Relaxed structures from a DFT study of perovskite SrTiO3 with 2 Ta for Ti and 1 Sr vacancy in 8 formula units; lowest arrangement found, stress-free

They can include metastable forms, forms that only their symmetry keeps from distorting, and reference structures, such as a clean host or a free molecule. Many lattices were held, and may come from another functional. Learned potentials proposed many of the starting structures, and made any amorphous part.

A crystal, started in the perovskite structure (24 O, 7 Sr, 2 Ta and 6 Ti atoms), loosely relaxed in PBEsol with the lattice free:
39
Lattice="7.7853 0.0007 0.01 0.0007 7.8801 0.0002 0.01 0.0002 7.7813" pbc="T T T"
O 6.184 1.99 0.02
O 1.97 5.937 0.016
O 5.841 5.991 0.012
O 3.915 1.899 1.711
O 1.922 0.009 1.923
Ti 5.843 1.917 1.946
Ta 1.983 1.999 1.905
Ti 5.799 5.805 1.906
O 0.02 5.917 1.893
Ti 1.955 5.892 1.883
O 5.889 0.06 1.953
O 1.925 3.957 2.039
O 5.892 3.97 2.031
O 3.904 6.009 2.076
O 0.007 1.997 2.248
O 2.244 1.935 3.895
O 5.556 1.987 3.894
Sr 3.882 4.041 3.885
Sr 7.78 4.043 3.893
O 1.889 5.943 3.898
O 5.931 5.964 3.913
Sr 3.9 7.833 3.889
Sr 7.788 7.809 3.881
O 0.012 1.966 5.533
O 1.92 3.909 5.746
O 3.917 5.981 5.732
Ti 1.955 2.075 5.833
O 5.885 3.958 5.778
Ti 5.795 5.895 5.839
Ti 1.938 5.975 5.815
O 5.894 0.01 5.858
Ta 5.811 1.999 5.877
O 0.015 5.877 5.909
O 1.919 7.858 5.864
O 3.884 1.858 6.073
O 1.617 1.976 7.766
Sr 7.794 4.043 7.777
Sr 3.895 7.734 7.779
Sr 7.788 7.79 7.777

A crystal, started in the perovskite structure (Sr7Ta2Ti6O24), relaxed in PBEsol with the lattice free:
{"group": "P2", "cell": {"a": 7.768, "b": 7.897, "c": 7.781, "beta": 90.13}, "sites": [["O", "2e", 0, 0.7531, 0.2496], ["O", "2e", 0.0021, 0.2467, 0.7042], ["O", "2e", 0.2179, 0.2365, 0.9975], ["O", "2e", 0.2431, 0.7459, 0.4991], ["O", "2e", 0.2475, 0.9966, 0.253], ["O", "2e", 0.2493, 0.001, 0.7457], ["O", "2e", 0.2592, 0.4971, 0.2554], ["O", "2e", 0.2608, 0.4972, 0.743], ["O", "2e", 0.2636, 0.7553, 0.0001], ["O", "2e", 0.2905, 0.2464, 0.4998], ["O", "2e", 0.499, 0.7513, 0.2581], ["O", "2e", 0.4997, 0.2455, 0.7887], ["Sr", "1a", 0, 0.972, 0], ["Sr", "1b", 0, 0.5038, 0.5], ["Sr", "1b", 0, 0.979, 0.5], ["Sr", "1c", 0.5, 0.5022, 0], ["Sr", "1c", 0.5, 0.9841, 0], ["Sr", "1d", 0.5, 0.5031, 0.5], ["Sr", "1d", 0.5, 0.9804, 0.5], ["Ta", "2e", 0.2442, 0.2465, 0.2448], ["Ti", "2e", 0.2462, 0.7284, 0.7543], ["Ti", "2e", 0.2485, 0.74, 0.2485], ["Ti", "2e", 0.2505, 0.2348, 0.7488]]}

A crystal, started in the perovskite structure (Sr7Ta2Ti6O24), relaxed in r2SCAN+rVV10 with the lattice free:
{"group": "P2", "cell": {"a": 7.783, "b": 7.897, "c": 7.795, "beta": 90.13}, "sites": [["O", "2e", 0, 0.7527, 0.7492], ["O", "2e", 0.0019, 0.2454, 0.7074], ["O", "2e", 0.2211, 0.2375, 0.9978], ["O", "2e", 0.2446, 0.7462, 0.4989], ["O", "2e", 0.2478, 0.9967, 0.252], ["O", "2e", 0.2495, 0.0011, 0.7467], ["O", "2e", 0.2583, 0.4968, 0.2558], ["O", "2e", 0.2599, 0.497, 0.7427], ["O", "2e", 0.2622, 0.7543, 0.0001], ["O", "2e", 0.2867, 0.2459, 0.4996], ["O", "2e", 0.4988, 0.75, 0.2564], ["O", "2e", 0.5, 0.2456, 0.2151], ["Sr", "1a", 0, 0.9737, 0], ["Sr", "1b", 0, 0.5035, 0.5], ["Sr", "1b", 0, 0.98, 0.5], ["Sr", "1c", 0.5, 0.5021, 0], ["Sr", "1c", 0.5, 0.9845, 0], ["Sr", "1d", 0.5, 0.5029, 0.5], ["Sr", "1d", 0.5, 0.981, 0.5], ["Ta", "2e", 0.2441, 0.247, 0.2446], ["Ti", "2e", 0.2456, 0.7286, 0.7548], ["Ti", "2e", 0.2485, 0.7403, 0.2484], ["Ti", "2e", 0.2503, 0.2356, 0.7489]]}

A crystal, started in the perovskite structure (Sr7Ta2Ti6O24), relaxed in LDA with the lattice free:
{"group": "P2", "cell": {"a": 7.697, "b": 7.823, "c": 7.712, "beta": 90.16}, "sites": [["O", "2e", 0.0001, 0.7529, 0.249], ["O", "2e", 0.0025, 0.2469, 0.7005], ["O", "2e", 0.2144, 0.2348, 0.997], ["O", "2e", 0.2422, 0.7453, 0.4993], ["O", "2e", 0.2473, 0.9956, 0.2536], ["O", "2e", 0.249, 0.9995, 0.7453], ["O", "2e", 0.2602, 0.4973, 0.2557], ["O", "2e", 0.2616, 0.4959, 0.7427], ["O", "2e", 0.265, 0.7553, 0.0002], ["O", "2e", 0.2941, 0.2455, 0.4998], ["O", "2e", 0.4993, 0.7515, 0.2593], ["O", "2e", 0.4996, 0.2447, 0.7924], ["Sr", "1a", 0, 0.9722, 0], ["Sr", "1b", 0, 0.5055, 0.5], ["Sr", "1b", 0, 0.9792, 0.5], ["Sr", "1c", 0.5, 0.5034, 0], ["Sr", "1c", 0.5, 0.9847, 0], ["Sr", "1d", 0.5, 0.5044, 0.5], ["Sr", "1d", 0.5, 0.9807, 0.5], ["Ta", "2e", 0.2441, 0.2469, 0.2449], ["Ti", "2e", 0.247, 0.7302, 0.7536], ["Ti", "2e", 0.2481, 0.741, 0.248], ["Ti", "2e", 0.2505, 0.2364, 0.7487]]}
